Relaxed structures from a DFT study of these cases:
- Ti on Al's site in Ru2Al3 (I4/mmm)
- Ti on Ru's site in Ru2Al3 (I4/mmm)

They can include metastable forms and reference structures, such as a clean host or a free molecule. Learned potentials proposed many of the starting structures, and made any amorphous part.

A periodic cell (Al146Ru98Ti), relaxed in r2SCAN:
245
Lattice="0 0 -14.2891 -10.7692 -10.7692 7.1445 -10.7692 10.7692 7.1445" pbc="T T T"
Ru -1.545 -1.545 -12.764
Ru -1.545 1.545 -12.764
Al -3.087 -3.087 -11.509
Al -3.08 0 -11.51
Al 0 0 -11.484
Al -3.087 3.087 -11.509
Al -4.618 -4.618 -9.911
Al -4.616 -1.539 -9.912
Al -1.547 -1.547 -9.912
Al -4.616 1.539 -9.912
Al -1.547 1.547 -9.912
Al -4.618 4.618 -9.911
Ru -6.154 -6.154 -8.654
Ru -6.155 -3.077 -8.657
Ru -3.08 -3.08 -8.652
Ru -6.155 0 -8.656
Ru -3.079 0 -8.653
Ru 0 0 -8.665
Ru -6.155 3.077 -8.657
Ru -3.08 3.08 -8.652
Ru -6.154 6.154 -8.654
Al -7.695 -7.695 -7.145
Al -7.695 -4.614 -7.145
Al -4.618 -4.618 -7.145
Al -7.692 -1.539 -7.145
Al -4.619 -1.538 -7.145
Al -1.536 -1.536 -7.145
Al -7.692 1.539 -7.145
Al -4.619 1.538 -7.145
Al -1.536 1.536 -7.145
Al -7.695 4.614 -7.145
Al -4.618 4.618 -7.145
Al -7.695 7.695 -7.145
Ru -9.224 -9.224 -5.62
Ru -12.307 -6.158 -5.632
Ru -9.231 -6.158 -5.632
Ru -6.154 -6.154 -5.636
Ru -12.307 -3.077 -5.632
Ru -9.231 -3.077 -5.632
Ru -6.155 -3.077 -5.632
Ru -3.08 -3.08 -5.637
Ru -12.307 0 -5.635
Ru -9.232 0 -5.635
Ru -6.155 0 -5.633
Ru -3.079 0 -5.636
Ru 0 0 -5.624
Ru -12.307 3.077 -5.632
Ru -9.231 3.077 -5.632
Ru -6.155 3.077 -5.632
Ru -3.08 3.08 -5.637
Ru -12.307 6.158 -5.632
Ru -9.231 6.158 -5.632
Ru -6.154 6.154 -5.636
Ru -9.224 9.224 -5.62
Al -10.769 -7.69 -4.365
Al -7.682 -7.682 -4.365
Al -13.845 -4.616 -4.374
Al -10.769 -4.616 -4.375
Al -7.693 -4.616 -4.374
Al -4.618 -4.618 -4.378
Al -13.845 -1.538 -4.373
Al -10.769 -1.538 -4.374
Al -7.693 -1.538 -4.373
Al -4.616 -1.539 -4.377
Al -1.547 -1.547 -4.377
Al -13.845 1.538 -4.373
Al -10.769 1.538 -4.374
Al -7.693 1.538 -4.373
Al -4.616 1.539 -4.377
Al -1.547 1.547 -4.377
Al -13.845 4.616 -4.374
Al -10.769 4.616 -4.375
Al -7.693 4.616 -4.374
Al -4.618 4.618 -4.378
Al -10.769 7.69 -4.365
Al -7.682 7.682 -4.365
Al -9.223 -9.223 -2.768
Al -12.308 -6.153 -2.767
Al -9.231 -6.153 -2.767
Al -6.151 -6.151 -2.767
Al -15.386 -3.076 -2.771
Al -12.307 -3.076 -2.771
Al -9.231 -3.076 -2.771
Al -6.153 -3.076 -2.771
Al -3.087 -3.087 -2.78
Al -15.385 0 -2.77
Al -12.307 0 -2.77
Al -9.232 0 -2.77
Al -6.153 0 -2.77
Al -3.08 0 -2.779
Al 0 0 -2.805
Al -15.386 3.076 -2.771
Al -12.307 3.076 -2.771
Al -9.231 3.076 -2.771
Al -6.153 3.076 -2.771
Al -3.087 3.087 -2.78
Al -12.308 6.153 -2.767
Al -9.231 6.153 -2.767
Al -6.151 6.151 -2.767
Al -9.223 9.223 -2.768
Ru -10.769 -7.69 -1.509
Ru -7.689 -7.689 -1.507
Ru -13.846 -4.614 -1.512
Ru -10.769 -4.614 -1.512
Ru -7.692 -4.614 -1.512
Ru -4.615 -4.615 -1.509
Ru -16.927 -1.538 -1.513
Ru -13.847 -1.538 -1.512
Ru -10.769 -1.538 -1.51
Ru -7.692 -1.538 -1.512
Ru -4.611 -1.538 -1.513
Ru -1.545 -1.545 -1.525
Ru -16.927 1.538 -1.513
Ru -13.847 1.538 -1.512
Ru -10.769 1.538 -1.51
Ru -7.692 1.538 -1.512
Ru -4.611 1.538 -1.513
Ru -1.545 1.545 -1.525
Ru -13.846 4.614 -1.512
Ru -10.769 4.614 -1.512
Ru -7.692 4.614 -1.512
Ru -4.615 4.615 -1.509
Ru -10.769 7.69 -1.509
Ru -7.689 7.689 -1.507
Al -9.233 -9.233 0
Al -12.307 -6.15 0
Al -9.231 -6.15 0
Al -6.151 -6.151 0
Al -15.384 -3.074 0
Al -12.308 -3.077 0
Al -9.23 -3.077 0
Al -6.155 -3.074 0
Al -3.074 -3.074 0
Al -18.48 0 0
Al -15.384 0 0
Al -12.31 0 0
Al -9.229 0 0
Al -6.154 0 0
Al -3.059 0 0
Ti 0 0 0
Al -15.384 3.074 0
Al -12.308 3.077 0
Al -9.23 3.077 0
Al -6.155 3.074 0
Al -3.074 3.074 0
Al -12.307 6.15 0
Al -9.231 6.15 0
Al -6.151 6.151 0
Al -9.233 9.233 0
Ru -10.769 -7.69 1.509
Ru -7.689 -7.689 1.507
Ru -13.846 -4.614 1.512
Ru -10.769 -4.614 1.512
Ru -7.692 -4.614 1.512
Ru -4.615 -4.615 1.509
Ru -16.927 -1.538 1.513
Ru -13.847 -1.538 1.512
Ru -10.769 -1.538 1.51
Ru -7.692 -1.538 1.512
Ru -4.611 -1.538 1.513
Ru -16.927 1.538 1.513
Ru -13.847 1.538 1.512
Ru -10.769 1.538 1.51
Ru -7.692 1.538 1.512
Ru -4.611 1.538 1.513
Ru -13.846 4.614 1.512
Ru -10.769 4.614 1.512
Ru -7.692 4.614 1.512
Ru -4.615 4.615 1.509
Ru -10.769 7.69 1.509
Ru -7.689 7.689 1.507
Al -9.223 -9.223 2.768
Al -12.308 -6.153 2.767
Al -9.231 -6.153 2.767
Al -6.151 -6.151 2.767
Al -15.386 -3.076 2.771
Al -12.307 -3.076 2.771
Al -9.231 -3.076 2.771
Al -6.153 -3.076 2.771
Al -18.459 0 2.779
Al -15.385 0 2.77
Al -12.307 0 2.77
Al -9.232 0 2.77
Al -6.153 0 2.77
Al -15.386 3.076 2.771
Al -12.307 3.076 2.771
Al -9.231 3.076 2.771
Al -6.153 3.076 2.771
Al -12.308 6.153 2.767
Al -9.231 6.153 2.767
Al -6.151 6.151 2.767
Al -9.223 9.223 2.768
Al -10.769 -7.69 4.365
Al -7.682 -7.682 4.365
Al -13.845 -4.616 4.374
Al -10.769 -4.616 4.375
Al -7.693 -4.616 4.374
Al -16.923 -1.539 4.377
Al -13.845 -1.538 4.373
Al -10.769 -1.538 4.374
Al -7.693 -1.538 4.373
Al -16.923 1.539 4.377
Al -13.845 1.538 4.373
Al -10.769 1.538 4.374
Al -7.693 1.538 4.373
Al -13.845 4.616 4.374
Al -10.769 4.616 4.375
Al -7.693 4.616 4.374
Al -10.769 7.69 4.365
Al -7.682 7.682 4.365
Ru -9.224 -9.224 5.62
Ru -12.307 -6.158 5.632
Ru -9.231 -6.158 5.632
Ru -15.383 -3.077 5.632
Ru -12.307 -3.077 5.632
Ru -9.231 -3.077 5.632
Ru -18.459 0 5.636
Ru -15.383 0 5.633
Ru -12.307 0 5.635
Ru -9.232 0 5.635
Ru -15.383 3.077 5.632
Ru -12.307 3.077 5.632
Ru -9.231 3.077 5.632
Ru -12.307 6.158 5.632
Ru -9.231 6.158 5.632
Ru -9.224 9.224 5.62
Al -10.769 -7.711 7.145
Al -13.843 -4.614 7.145
Al -10.769 -4.615 7.145
Al -16.919 -1.538 7.145
Al -13.846 -1.539 7.145
Al -10.769 -1.54 7.145
Al -16.919 1.538 7.145
Al -13.846 1.539 7.145
Al -10.769 1.54 7.145
Al -13.843 4.614 7.145
Al -10.769 4.615 7.145
Al -10.769 7.711 7.145
Ru -15.383 -3.077 8.657
Ru -18.459 0 8.653
Ru -15.383 0 8.656
Ru -15.383 3.077 8.657
Al -16.923 -1.539 9.912
Al -16.923 1.539 9.912
Al -18.459 0 11.51

A periodic cell (Al146Ru98Ti), relaxed in r2SCAN:
245
Lattice="0 0 -14.2891 -10.7692 -10.7692 7.1445 -10.7692 10.7692 7.1445" pbc="T T T"
Ru -1.541 -1.536 -12.773
Ru -1.539 1.539 -12.776
Al -3.077 -3.077 -11.512
Al -3.08 0.003 -11.513
Al 0 0 -11.512
Al -3.077 3.079 -11.517
Al -4.617 -4.617 -9.916
Al -4.617 -1.537 -9.916
Al -1.543 -1.534 -9.916
Al -4.617 1.54 -9.916
Al -1.54 1.541 -9.916
Al -4.617 4.617 -9.914
Ru -6.156 -6.155 -8.657
Ru -6.155 -3.077 -8.657
Ru -3.078 -3.077 -8.659
Ru -6.156 0.001 -8.657
Ru -3.08 0.003 -8.657
Ru 0 0.001 -8.659
Ru -6.153 3.076 -8.654
Ru -3.078 3.079 -8.657
Ru -6.164 6.156 -8.659
Al -1.544 -1.533 -7.153
Al -10.769 -10.761 -7.13
Al -7.694 -7.693 -7.144
Al -7.693 -4.615 -7.145
Al -4.617 -4.615 -7.148
Al -7.693 -1.539 -7.145
Al -4.617 -1.539 -7.148
Al -7.694 1.539 -7.144
Al -4.619 1.542 -7.147
Al -10.769 4.607 -7.13
Al -7.681 4.604 -7.132
Al -4.616 4.617 -7.144
Al -10.769 7.692 -7.093
Ru -9.23 -9.23 -5.631
Ru -12.308 -6.153 -5.633
Ru -9.231 -6.153 -5.633
Ru -6.154 -6.154 -5.634
Ru -12.308 -3.077 -5.632
Ru -9.23 -3.077 -5.632
Ru -6.152 -3.077 -5.633
Ru -3.076 -3.077 -5.64
Ru -12.308 -0.001 -5.633
Ru -9.231 -0.001 -5.633
Ru -6.154 0 -5.634
Ru -3.083 0.006 -5.64
Ru 0 -0.001 -5.64
Ru -12.308 3.076 -5.631
Ru -9.23 3.076 -5.631
Ru -6.153 3.076 -5.631
Ru -3.077 3.077 -5.634
Ru -12.31 6.151 -5.629
Ru -9.228 6.151 -5.629
Ru -6.153 6.153 -5.631
Al -10.769 -7.691 -4.373
Al -7.692 -7.69 -4.373
Al -13.847 -4.615 -4.374
Al -10.769 -4.615 -4.374
Al -7.692 -4.615 -4.374
Al -4.617 -4.618 -4.377
Al -13.847 -1.538 -4.374
Al -10.769 -1.539 -4.374
Al -7.692 -1.538 -4.374
Al -4.617 -1.536 -4.377
Al -1.566 -1.511 -4.399
Al -13.846 1.536 -4.373
Al -10.769 1.537 -4.373
Al -7.692 1.536 -4.373
Al -4.618 1.541 -4.375
Al -1.541 1.54 -4.377
Al -13.849 4.613 -4.368
Al -10.769 4.615 -4.367
Al -7.69 4.613 -4.368
Al -4.613 4.615 -4.373
Al -10.769 7.692 -4.359
Al -7.692 7.692 -4.367
Al -9.23 -9.229 -2.771
Al -12.308 -6.151 -2.77
Al -9.23 -6.151 -2.77
Al -6.152 -6.152 -2.769
Al -15.386 -3.077 -2.773
Al -12.308 -3.077 -2.771
Al -9.23 -3.077 -2.771
Al -6.152 -3.077 -2.773
Al -15.386 -0.001 -2.769
Al -12.308 -0.002 -2.77
Al -9.23 -0.002 -2.77
Al -6.152 -0.001 -2.769
Al -3.088 0.011 -2.77
Al -15.386 3.076 -2.771
Al -12.309 3.075 -2.771
Al -9.23 3.075 -2.771
Al -6.153 3.076 -2.771
Al -3.076 3.075 -2.769
Al -12.312 6.15 -2.771
Al -9.227 6.15 -2.771
Al -6.152 6.153 -2.771
Ru -10.769 -7.691 -1.513
Ru -7.691 -7.69 -1.512
Ru -13.849 -4.614 -1.511
Ru -10.769 -4.615 -1.511
Ru -7.689 -4.614 -1.511
Ru -16.933 -1.541 -1.515
Ru -13.849 -1.54 -1.511
Ru -10.769 -1.539 -1.511
Ru -7.689 -1.54 -1.511
Ru -4.606 -1.541 -1.515
Ru -16.923 1.539 -1.509
Ru -13.847 1.536 -1.512
Ru -10.769 1.537 -1.513
Ru -7.691 1.536 -1.512
Ru -4.616 1.539 -1.509
Ru -1.536 1.529 -1.515
Ru -13.849 4.612 -1.512
Ru -10.769 4.614 -1.514
Ru -7.689 4.612 -1.512
Ru -4.613 4.615 -1.512
Ru -10.769 7.692 -1.513
Ru -7.691 7.692 -1.514
Al -12.307 -9.229 -0.003
Al -9.232 -9.229 -0.003
Al -12.308 -6.153 0
Al -9.231 -6.153 0
Al -6.153 -6.152 0.001
Al -18.453 -3.077 0.015
Al -15.386 -3.077 0.001
Al -12.307 -3.077 0.001
Al -9.231 -3.077 0.001
Al -6.152 -3.077 0.001
Al -3.085 -3.077 0.015
Al -18.45 0.011 0.013
Al -15.385 -0.002 0.001
Al -12.308 -0.001 0
Al -9.231 -0.001 0
Al -6.153 -0.002 0.001
Al -3.088 0.011 0.013
Al -15.388 3.073 -0.002
Al -12.307 3.076 -0.003
Al -9.232 3.076 -0.003
Al -6.15 3.073 -0.002
Al -3.075 3.076 0.001
Al -12.313 6.148 -0.009
Al -9.225 6.148 -0.009
Ru -10.769 -7.694 1.512
Ru -7.692 -7.692 1.511
Ru -13.846 -4.615 1.512
Ru -10.769 -4.616 1.512
Ru -7.693 -4.615 1.512
Ru -4.616 -4.616 1.513
Ru -19.997 -1.536 1.516
Ru -16.922 -1.538 1.513
Ru -13.846 -1.539 1.512
Ru -10.769 -1.538 1.512
Ru -7.693 -1.539 1.512
Ru -4.616 -1.538 1.513
Ru -16.922 1.54 1.514
Ru -13.846 1.538 1.511
Ru -10.769 1.54 1.512
Ru -7.692 1.538 1.511
Ru -4.617 1.54 1.514
Ru -13.853 4.609 1.505
Ru -10.769 4.617 1.505
Ru -7.686 4.609 1.505
Ru -4.615 4.615 1.511
Ru -10.769 7.692 1.534
Ru -7.694 7.692 1.505
Al -12.335 6.126 2.745
Al -9.203 6.126 2.745
Al -9.228 -9.229 2.767
Al -12.308 -6.154 2.77
Al -9.231 -6.154 2.77
Al -6.156 -6.154 2.772
Al -15.383 -3.077 2.771
Al -12.307 -3.077 2.771
Al -9.232 -3.077 2.771
Al -6.155 -3.077 2.771
Al -18.459 0.003 2.776
Al -15.382 0 2.772
Al -12.308 0 2.77
Al -9.231 0 2.77
Al -6.156 0 2.772
Al -15.388 3.074 2.77
Al -12.31 3.076 2.767
Al -9.228 3.076 2.767
Al -6.151 3.074 2.77
Al -6.153 6.151 2.767
Al -10.769 -7.694 4.372
Al -7.694 -7.694 4.375
Al -13.844 -4.616 4.374
Al -10.769 -4.616 4.374
Al -7.695 -4.616 4.374
Al -19.996 -1.534 4.374
Al -16.921 -1.537 4.373
Al -13.844 -1.538 4.374
Al -10.769 -1.538 4.374
Al -7.695 -1.538 4.374
Al -16.922 1.54 4.373
Al -13.845 1.54 4.375
Al -10.769 1.54 4.372
Al -7.694 1.54 4.375
Al -13.857 4.605 4.374
Al -10.769 4.619 4.366
Al -7.682 4.605 4.374
Al -13.843 7.692 4.366
Ti -10.769 7.692 4.394
Al -7.696 7.692 4.366
Al -10.769 10.766 4.366
Ru -12.306 -6.157 5.633
Ru -9.232 -6.157 5.633
Ru -15.383 -3.077 5.632
Ru -12.307 -3.077 5.633
Ru -9.232 -3.077 5.633
Ru -18.458 0.003 5.632
Ru -15.382 0.001 5.632
Ru -12.306 0.003 5.633
Ru -9.232 0.003 5.633
Ru -15.385 3.076 5.635
Ru -12.305 3.087 5.63
Ru -9.233 3.087 5.63
Ru -15.375 6.156 5.63
Ru -12.304 6.157 5.647
Ru -9.234 6.157 5.647
Ru -12.304 9.227 5.647
Ru -9.234 9.227 5.647
Al -10.769 -7.694 7.145
Al -16.922 -4.615 7.141
Al -13.845 -4.615 7.144
Al -10.769 -4.615 7.145
Al -19.994 -1.533 7.136
Al -16.922 -1.539 7.141
Al -13.845 -1.539 7.144
Al -10.769 -1.539 7.145
Al -16.92 1.542 7.142
Al -13.844 1.539 7.145
Al -10.769 1.54 7.145
Al -13.857 4.604 7.157
Ru -18.455 0.006 8.649
Ru -15.387 -3.077 8.656
Ru -15.384 0 8.655
Ru -15.386 3.076 8.658
Al -19.972 -1.511 9.89
Al -16.922 -1.536 9.912
Al -16.92 1.541 9.914
Al -18.451 0.011 11.519
Ru -20.002 1.529 12.774

A periodic cell (Al147Ru97Ti), relaxed in r2SCAN:
245
Lattice="0 0 -14.2891 -10.7692 -10.7692 7.1445 -10.7692 10.7692 7.1445" pbc="T T T"
Ru -1.541 -1.536 -12.771
Ru -1.539 1.541 -12.77
Al -3.077 -3.077 -11.511
Al -3.082 0.006 -11.509
Al 0 0.001 -11.511
Al -4.625 -4.613 -9.926
Al -4.625 -1.541 -9.926
Al -4.631 1.554 -9.928
Al -4.619 4.619 -9.915
Ru -6.155 -6.157 -8.66
Ru -6.151 -3.077 -8.655
Ru -6.155 0.003 -8.66
Ru -3.097 0.02 -8.687
Ru -3.08 3.078 -8.66
Ru -6.152 3.076 -8.649
Al -1.676 -1.401 -7.196
Al -10.769 -10.762 -7.131
Al -10.769 -7.69 -7.141
Al -7.693 -7.689 -7.143
Al -7.692 -4.617 -7.147
Al -4.618 -4.619 -7.148
Al -7.692 -1.537 -7.147
Al -4.618 -1.535 -7.148
Al -10.769 1.536 -7.141
Al -7.693 1.535 -7.143
Al -4.616 1.539 -7.147
Al -1.542 1.541 -7.148
Al -10.769 4.609 -7.131
Al -7.689 4.612 -7.134
Al -10.769 7.692 -7.143
Ru -9.23 -9.229 -5.626
Ru -12.309 -6.15 -5.634
Ru -9.229 -6.15 -5.634
Ru -6.148 -6.148 -5.632
Ru -12.31 -3.077 -5.634
Ru -9.228 -3.077 -5.634
Ru -6.141 -3.077 -5.638
Ru -12.309 -0.004 -5.634
Ru -9.229 -0.004 -5.634
Ru -6.148 -0.005 -5.632
Ru -3.085 0.008 -5.621
Ru -12.308 3.075 -5.626
Ru -9.23 3.075 -5.626
Ru -6.15 3.074 -5.633
Ru -3.072 3.071 -5.632
Ru -12.31 6.152 -5.626
Ru -9.229 6.152 -5.626
Ru -6.152 6.153 -5.626
Al -13.849 -7.686 -4.376
Al -10.769 -7.684 -4.377
Al -7.689 -7.686 -4.376
Al -13.849 -4.613 -4.374
Al -10.769 -4.614 -4.374
Al -7.689 -4.613 -4.374
Al -4.606 -4.603 -4.372
Al -4.606 -1.551 -4.372
Al -13.849 -1.541 -4.374
Al -10.769 -1.54 -4.374
Al -7.689 -1.541 -4.374
Al -13.849 1.532 -4.376
Al -10.769 1.53 -4.377
Al -7.689 1.532 -4.376
Al -4.619 1.542 -4.374
Al -13.852 4.61 -4.365
Al -10.769 4.615 -4.366
Al -7.687 4.61 -4.365
Al -10.769 7.692 -4.43
Al -7.692 7.692 -4.366
Al -1.567 -1.51 -4.312
Al -12.305 -9.221 -2.781
Al -9.233 -9.221 -2.781
Al -12.308 -6.152 -2.771
Al -9.23 -6.152 -2.771
Al -6.15 -6.15 -2.77
Al -15.387 -3.077 -2.768
Al -12.307 -3.077 -2.771
Al -9.231 -3.077 -2.771
Al -6.152 -3.077 -2.768
Al -15.388 -0.004 -2.77
Al -12.308 -0.002 -2.771
Al -9.23 -0.002 -2.771
Al -6.15 -0.004 -2.77
Al -3.091 0.014 -2.753
Al -15.4 3.061 -2.783
Al -12.305 3.067 -2.781
Al -9.233 3.067 -2.781
Al -6.138 3.061 -2.783
Al -3.073 3.073 -2.77
Al -12.298 6.163 -2.77
Al -9.24 6.163 -2.77
Al -12.298 9.221 -2.77
Al -9.24 9.221 -2.77
Ru -10.769 -7.695 -1.511
Ru -7.689 -7.691 -1.516
Ru -16.922 -4.614 -1.505
Ru -13.847 -4.615 -1.512
Ru -10.769 -4.617 -1.51
Ru -7.692 -4.615 -1.512
Ru -4.617 -4.614 -1.505
Ru -16.922 -1.539 -1.505
Ru -13.847 -1.539 -1.512
Ru -10.769 -1.537 -1.51
Ru -7.692 -1.539 -1.512
Ru -4.617 -1.539 -1.505
Ru -1.544 -1.533 -1.493
Ru -16.922 1.54 -1.505
Ru -13.849 1.537 -1.516
Ru -10.769 1.542 -1.511
Ru -7.689 1.537 -1.516
Ru -4.617 1.54 -1.505
Ru -13.866 4.596 -1.543
Ru -10.769 4.621 -1.517
Ru -7.672 4.596 -1.543
Ru -4.614 4.612 -1.516
Ru -13.84 7.692 -1.517
Ru -7.698 7.692 -1.517
Ru -10.769 10.764 -1.517
Ru -10.769 7.692 -1.281
Al -12.445 6.016 -0.052
Al -9.093 6.016 -0.052
Al -9.227 -9.228 -0.003
Al -15.381 -6.153 0.002
Al -12.309 -6.154 -0.002
Al -9.229 -6.154 -0.002
Al -6.157 -6.153 0.002
Al -18.455 -3.077 0.014
Al -15.382 -3.077 0.003
Al -12.308 -3.077 -0.001
Al -9.23 -3.077 -0.001
Al -6.156 -3.077 0.003
Al -3.084 -3.077 0.014
Al -18.458 0.004 0.01
Al -15.381 0 0.002
Al -12.309 0 -0.002
Al -9.229 0 -0.002
Al -6.157 0 0.002
Al -3.081 0.004 0.01
Al -15.385 3.076 -0.002
Al -12.311 3.075 -0.003
Al -9.227 3.075 -0.003
Al -6.153 3.076 -0.002
Al -6.151 6.15 -0.003
Ti -10.769 7.692 1.252
Ru -10.769 -7.706 1.506
Ru -7.698 -7.698 1.512
Ru -13.842 -4.617 1.511
Ru -10.769 -4.618 1.511
Ru -7.696 -4.617 1.511
Ru -4.618 -4.616 1.519
Ru -19.998 -1.536 1.519
Ru -16.921 -1.538 1.519
Ru -13.842 -1.537 1.511
Ru -10.769 -1.536 1.511
Ru -7.696 -1.537 1.511
Ru -4.618 -1.538 1.519
Ru -16.92 1.542 1.511
Ru -13.841 1.544 1.512
Ru -7.698 1.544 1.512
Ru -4.619 1.542 1.511
Ru -10.769 1.552 1.506
Ru -13.855 4.607 1.523
Ru -7.684 4.607 1.523
Ru -4.621 4.621 1.512
Ru -10.769 4.699 1.512
Ru -13.762 7.692 1.512
Ru -7.776 7.692 1.512
Ru -10.769 10.686 1.512
Al -12.296 -9.24 2.773
Al -9.243 -9.24 2.773
Al -15.378 -6.157 2.769
Al -12.305 -6.157 2.771
Al -9.233 -6.157 2.771
Al -6.16 -6.157 2.769
Al -15.376 -3.077 2.768
Al -12.306 -3.077 2.771
Al -9.232 -3.077 2.771
Al -6.162 -3.077 2.768
Al -18.456 0.006 2.78
Al -15.378 0.003 2.769
Al -12.305 0.003 2.771
Al -9.233 0.003 2.771
Al -6.16 0.003 2.769
Al -15.389 3.073 2.77
Al -12.296 3.086 2.773
Al -9.243 3.086 2.773
Al -6.15 3.073 2.77
Al -12.336 6.125 2.832
Al -9.202 6.125 2.832
Al -10.769 -7.694 4.377
Al -7.696 -7.696 4.375
Al -16.913 -4.613 4.363
Al -13.844 -4.616 4.374
Al -10.769 -4.615 4.374
Al -7.694 -4.616 4.374
Al -16.913 -1.541 4.363
Al -13.844 -1.538 4.374
Al -10.769 -1.539 4.374
Al -7.694 -1.538 4.374
Al -13.842 1.542 4.375
Al -10.769 1.54 4.377
Al -7.696 1.542 4.375
Al -16.908 1.554 4.361
Al -13.86 4.601 4.391
Al -10.769 4.618 4.399
Al -7.678 4.601 4.391
Al -13.843 7.692 4.399
Al -10.769 7.692 4.417
Al -7.695 7.692 4.399
Al -10.769 10.766 4.399
Ru -12.307 -9.23 5.64
Ru -9.232 -9.23 5.64
Ru -12.307 -6.154 5.632
Ru -9.231 -6.154 5.632
Ru -15.388 -3.077 5.634
Ru -12.309 -3.077 5.635
Ru -9.229 -3.077 5.635
Ru -18.442 0.02 5.602
Ru -15.383 0.003 5.629
Ru -12.307 0.001 5.632
Ru -9.231 0.001 5.632
Ru -15.386 3.076 5.64
Ru -12.307 3.076 5.64
Ru -9.232 3.076 5.64
Ru -12.313 6.149 5.651
Ru -9.226 6.149 5.651
Al -13.846 -7.689 7.146
Al -13.847 -4.617 7.142
Al -10.769 -4.616 7.144
Al -16.921 -1.535 7.141
Al -13.847 -1.537 7.142
Al -10.769 -1.538 7.144
Al -19.862 -1.401 7.093
Al -16.922 1.539 7.142
Al -13.846 1.535 7.146
Al -13.85 4.612 7.155
Ru -15.398 -3.077 8.651
Ru -18.453 0.008 8.668
Ru -15.39 -0.005 8.657
Ru -15.388 3.074 8.656
Al -16.932 -4.603 9.917
Al -16.932 -1.551 9.917
Al -16.919 1.542 9.915
Al -19.971 -1.51 9.977
Al -18.448 0.014 11.536
Ru -19.995 -1.533 12.796
